Relaxed structures from a DFT study of these cases:
- Al vacancy in Os2Al3 (I4/mmm)
- Os vacancy in Os2Al3 (I4/mmm)
- Al on Os's site in Os2Al3 (I4/mmm)
- Os on Al's site in Os2Al3 (I4/mmm)
- Os on Al's site paired with interstitial Al in Os2Al3 (I4/mmm)
- interstitial Os in Os2Al3 (I4/mmm)

They can include metastable forms and reference structures, such as a clean host or a free molecule. Learned potentials proposed many of the starting structures, and made any amorphous part.

A periodic cell (Al76Os49), relaxed in r2SCAN:
125
Lattice="7.7646 -7.7646 7.086 7.7646 7.7646 7.086 -7.7646 7.7646 7.086" pbc="T T T"
Os 1.541 -1.541 1.537
Os 1.551 1.553 1.519
Al 0.005 -0.006 2.774
Al 4.659 -4.66 4.337
Al 1.557 -1.557 4.307
Al 4.659 -1.551 4.308
Al 1.548 1.564 4.313
Al 4.659 1.558 4.317
Al 1.547 4.646 4.313
Al 4.659 4.652 4.317
Os 3.107 -3.108 5.566
Os -0.001 0 5.566
Os 3.103 0.004 5.566
Os -0.064 3.104 5.574
Os 3.099 3.105 5.583
Al 1.55 -1.551 7.08
Al 4.659 -1.544 7.076
Al 1.553 1.538 7.092
Al 4.659 1.54 7.09
Al 7.765 1.539 7.092
Al 1.552 4.671 7.092
Al 4.659 4.671 7.09
Al 7.766 4.672 7.092
Al -4.755 4.754 7.139
Al -1.457 4.753 7.139
Al -4.672 7.763 7.092
Al -1.539 7.763 7.092
Al 4.658 7.753 7.076
Os -3.106 3.105 8.463
Os 3.101 -3.102 8.589
Os 6.215 -3.103 8.59
Os 9.315 -3.108 8.605
Os 0.013 -0.013 8.623
Os 3.107 -0.003 8.604
Os 6.211 -0.003 8.605
Os 9.304 -0.013 8.623
Os 0.002 3.104 8.593
Os 3.105 3.105 8.594
Os 6.213 3.106 8.595
Os 9.316 3.105 8.594
Os -3.106 6.212 8.594
Os 0.012 6.223 8.623
Os 3.106 6.213 8.604
Os 6.211 6.213 8.605
Os -3.105 9.316 8.594
Os 0.002 9.318 8.604
Os 3.101 9.312 8.589
Os 6.215 9.312 8.59
Al 7.761 -4.66 9.848
Al 4.659 -1.557 9.848
Al 4.658 7.767 9.848
Al 1.547 -1.548 9.859
Al 7.769 -1.549 9.86
Al -1.56 1.559 9.853
Al 1.561 1.554 9.869
Al 4.659 1.554 9.858
Al 7.756 1.554 9.869
Al -4.651 4.651 9.854
Al -1.56 4.65 9.854
Al 1.56 4.656 9.869
Al 4.658 4.657 9.858
Al 7.757 4.656 9.869
Al -4.656 7.772 9.869
Al -1.555 7.771 9.869
Al 1.547 7.759 9.86
Al 3.074 -3.076 11.356
Al 6.242 -3.076 11.356
Al -0.003 0.003 11.393
Al 3.117 -0.006 11.4
Al 6.2 -0.006 11.399
Al 9.32 0.002 11.393
Al 12.423 -0.003 11.394
Al 0.002 3.104 11.394
Al 3.112 3.105 11.403
Al 6.205 3.105 11.403
Al 9.315 3.105 11.394
Al -0.003 6.207 11.393
Al 3.116 6.216 11.399
Al 6.2 6.216 11.399
Al 0.005 9.329 11.4
Al 3.074 9.286 11.356
Al 6.242 9.286 11.356
Al 0.005 12.412 11.399
Os 1.554 -1.554 12.653
Os 4.659 -1.618 12.66
Os 7.763 -1.555 12.652
Os 10.867 -1.558 12.652
Os 1.558 1.549 12.653
Os 4.659 1.546 12.669
Os 7.76 1.549 12.652
Os -1.554 1.553 12.652
Os 10.871 1.553 12.652
Os -1.554 4.657 12.652
Os 1.557 4.66 12.653
Os 4.658 4.665 12.669
Os 7.76 4.661 12.652
Os -1.55 7.768 12.653
Os 1.553 7.765 12.653
Os 4.658 7.827 12.66
Os -1.546 10.87 12.669
Os 1.616 10.87 12.66
Al 4.657 10.87 12.823
Al 0.002 -0.003 14.167
Al 9.314 -0.003 14.166
Al 0.01 3.104 14.163
Al 3.093 3.105 14.176
Al 6.224 3.106 14.176
Al 9.307 3.105 14.162
Al 12.423 3.105 14.151
Al 0.002 6.213 14.166
Al 3.091 6.212 14.178
Al 6.225 6.212 14.178
Al 3.009 9.221 14.225
Al 6.307 9.22 14.224
Os 4.659 4.66 15.68
Os 7.767 4.658 15.69
Os 4.658 7.762 15.679
Al 12.422 3.104 16.845
Al 3.108 3.105 16.944
Al 6.21 3.106 16.944
Al 9.32 3.105 16.933
Al 3.113 9.324 16.939
Al 3.107 6.203 16.955
Al 6.21 6.204 16.955
Os 6.214 6.207 19.739

A periodic cell (Al74Os51), relaxed in r2SCAN:
125
Lattice="7.7646 -7.7646 7.086 7.7646 7.7646 7.086 -7.7646 7.7646 7.086" pbc="T T T"
Os 1.549 -1.548 1.505
Os -1.563 1.564 1.515
Os 1.542 1.553 1.518
Al 0.007 -0.007 2.78
Al 4.659 -4.658 4.278
Al 1.545 -1.544 4.303
Al 4.659 -1.546 4.293
Al -1.543 1.543 4.317
Al 1.555 1.549 4.316
Al 4.659 1.551 4.31
Al -4.669 4.67 4.316
Al -1.542 4.67 4.317
Al 1.555 4.663 4.316
Al 4.659 4.661 4.309
Os 3.116 -3.115 5.569
Os 0.004 -0.003 5.58
Os 3.106 -0.011 5.566
Os -3.106 3.107 5.563
Os 0.001 3.106 5.57
Os 3.106 3.106 5.567
Al 7.759 -7.758 7.085
Os 4.658 -4.657 7.085
Al 1.559 -1.558 7.085
Al 7.759 -1.558 7.085
Al 4.659 -1.538 7.085
Al -1.556 1.557 7.085
Al 1.564 1.556 7.085
Al 4.659 1.555 7.085
Al 7.754 1.556 7.085
Al -4.655 4.656 7.085
Al -1.556 4.656 7.085
Al 1.564 4.657 7.085
Al 4.659 4.657 7.085
Al 7.754 4.656 7.085
Al 4.659 7.75 7.085
Os 3.116 -3.115 8.601
Os 6.202 -3.115 8.601
Os 9.307 -3.105 8.604
Os 0.004 -0.003 8.591
Os 3.106 -0.011 8.604
Os 6.212 -0.01 8.604
Os 9.314 -0.003 8.591
Os -3.106 3.106 8.607
Os 0.001 3.106 8.6
Os 3.106 3.106 8.604
Os 6.212 3.106 8.604
Os 9.317 3.106 8.6
Os -3.106 6.213 8.6
Os 0.004 6.216 8.591
Os 3.106 6.223 8.604
Os 6.212 6.223 8.604
Os -3.106 9.318 8.604
Os 0.011 9.318 8.604
Os 3.116 9.328 8.601
Al 4.659 -4.658 9.892
Al 7.771 -4.658 9.877
Al 1.545 -1.545 9.867
Al 4.659 -1.546 9.877
Al 7.772 -1.545 9.867
Al -1.543 1.543 9.853
Al 1.555 1.549 9.854
Al 7.763 1.55 9.854
Al 4.659 1.551 9.861
Al -4.669 4.67 9.853
Al -1.542 4.67 9.854
Al 1.555 4.663 9.854
Al 4.659 4.661 9.861
Al 7.763 4.663 9.854
Al -4.662 7.767 9.854
Al -1.549 7.767 9.854
Al 1.546 7.758 9.867
Al 4.659 7.759 9.877
Al 0.007 -0.007 11.39
Al 3.102 0.002 11.402
Al 6.216 0.003 11.402
Al 9.31 -0.007 11.389
Al 12.424 -0.005 11.379
Al 0.006 3.106 11.379
Al 3.104 3.106 11.396
Al 6.214 3.106 11.396
Al 9.312 3.106 11.379
Al 0.008 6.22 11.389
Al 3.102 6.21 11.402
Al 6.216 6.21 11.402
Al -0.002 9.314 11.402
Al 3.096 9.308 11.403
Al -0.002 12.428 11.402
Os 4.659 -1.552 12.656
Os 1.549 -1.548 12.665
Os 7.769 -1.548 12.666
Os 10.87 -1.541 12.652
Os -1.563 1.564 12.655
Os 1.542 1.553 12.652
Os 4.659 1.553 12.653
Os 7.776 1.553 12.652
Os 10.881 1.563 12.655
Os -1.563 4.649 12.655
Os 1.542 4.66 12.652
Os 4.659 4.659 12.653
Os 7.776 4.66 12.652
Os -1.552 7.754 12.652
Os 1.549 7.761 12.665
Os 4.659 7.764 12.656
Os -1.553 10.871 12.653
Os 1.552 10.871 12.656
Al 3.109 0.011 14.171
Al 6.209 0.012 14.171
Al 9.324 0.006 14.171
Al 0.015 3.106 14.171
Al 3.108 3.106 14.171
Al 6.21 3.106 14.171
Al 9.303 3.106 14.171
Al 3.109 6.201 14.171
Al 6.209 6.201 14.171
Al 3.109 9.321 14.171
Os 4.659 4.659 15.69
Os 7.776 4.66 15.69
Os 4.659 7.764 15.686
Al 3.104 3.106 16.947
Al 6.214 3.106 16.947
Al 3.102 6.21 16.94
Al 6.216 6.21 16.94
Al 3.096 9.307 16.94
Al 9.312 3.106 16.963
Os 6.212 6.223 19.738

A periodic cell (Al74Os51), relaxed in r2SCAN:
125
Lattice="7.7646 -7.7646 7.086 7.7646 7.7646 7.086 -7.7646 7.7646 7.086" pbc="T T T"
Os 1.554 -1.554 1.51
Os -1.578 1.578 1.534
Os 1.534 1.552 1.513
Al 0.019 -0.018 2.767
Os -3.105 3.108 2.907
Al 4.659 -4.659 4.313
Al 1.561 -1.56 4.307
Al 4.659 -1.562 4.308
Al -1.503 1.503 4.33
Al 1.558 1.544 4.315
Al 4.659 1.557 4.307
Al -4.709 4.709 4.33
Al -1.502 4.709 4.33
Al 1.557 4.669 4.315
Al 4.659 4.656 4.307
Os -3.106 3.106 5.479
Os 3.102 -3.101 5.588
Os 0.009 -0.008 5.577
Os 3.109 0 5.567
Os -0.003 3.106 5.575
Os 3.101 3.106 5.566
Al 4.659 -4.658 7.029
Al 1.547 -1.547 7.07
Al 4.659 -1.546 7.073
Al -1.545 1.545 7.092
Al 1.559 1.552 7.087
Al 4.659 1.554 7.083
Al 7.759 1.552 7.087
Al -4.666 4.667 7.092
Al -1.545 4.667 7.092
Al 1.559 4.661 7.087
Al 4.659 4.658 7.083
Al 7.759 4.661 7.087
Os 3.131 -3.13 8.619
Os 6.187 -3.13 8.619
Os 9.298 -3.105 8.599
Os -0.001 0.002 8.596
Os 3.105 -0.019 8.599
Os 6.213 -0.019 8.599
Os 9.319 0.002 8.596
Os -3.106 3.106 8.557
Os 0.001 3.106 8.596
Os 3.109 3.106 8.601
Os 6.209 3.106 8.601
Os 9.317 3.106 8.596
Os -3.106 6.213 8.596
Os -0.001 6.211 8.596
Os 3.105 6.231 8.599
Os 6.213 6.231 8.599
Os -3.106 9.321 8.601
Os 0.019 9.317 8.599
Os 3.131 9.343 8.62
Al 7.782 -4.659 9.885
Al 1.535 -1.534 9.853
Al 4.659 -1.535 9.885
Al 7.783 -1.534 9.853
Al 4.659 1.547 9.857
Al -1.555 1.555 9.852
Al 1.553 1.554 9.857
Al 7.765 1.554 9.857
Al -4.656 4.657 9.852
Al -1.555 4.657 9.852
Al 1.553 4.659 9.857
Al 4.659 4.665 9.857
Al 7.765 4.659 9.857
Al 1.535 7.747 9.853
Al 4.659 7.747 9.885
Al -4.658 7.764 9.857
Al -1.553 7.764 9.857
Al -0.007 0.008 11.393
Al 3.096 0.005 11.401
Al 6.221 0.005 11.401
Al 9.325 0.008 11.393
Al 12.423 0.009 11.394
Al -0.009 3.106 11.394
Al 3.109 3.106 11.393
Al 6.208 3.106 11.393
Al 9.327 3.106 11.394
Al -0.007 6.205 11.393
Al 3.096 6.207 11.401
Al 6.221 6.207 11.401
Al -0.004 9.308 11.401
Al 3.057 9.268 11.416
Al -0.004 12.433 11.401
Os 4.659 -1.556 12.661
Os 10.874 -1.553 12.653
Os 1.545 -1.544 12.663
Os 7.773 -1.544 12.663
Os -1.548 1.549 12.674
Os 4.659 1.548 12.652
Os 10.866 1.549 12.674
Os 1.553 1.556 12.653
Os 7.765 1.556 12.653
Os -1.548 4.663 12.674
Os 1.553 4.656 12.653
Os 4.659 4.664 12.652
Os 7.765 4.656 12.653
Os -1.556 7.765 12.653
Os 1.545 7.756 12.663
Os 4.659 7.768 12.661
Os -1.548 10.871 12.652
Os 1.557 10.87 12.661
Al 0.006 -0.006 14.156
Al 3.104 0.006 14.173
Al 6.213 0.006 14.173
Al 9.312 -0.005 14.156
Al 12.423 -0.006 14.159
Al 0.006 3.106 14.159
Al 3.107 3.106 14.169
Al 6.211 3.106 14.169
Al 9.311 3.106 14.159
Al 0.006 6.218 14.156
Al 3.104 6.206 14.173
Al 6.214 6.206 14.174
Al 3.098 9.31 14.178
Os 4.659 4.656 15.687
Os 7.784 4.66 15.685
Os 4.659 7.764 15.682
Al 3.1 3.106 16.943
Al 6.218 3.106 16.943
Al 3.106 6.212 16.943
Al 6.212 6.212 16.943
Al 3.108 9.32 16.938
Al 9.3 3.106 16.971
Os 6.209 6.212 19.739
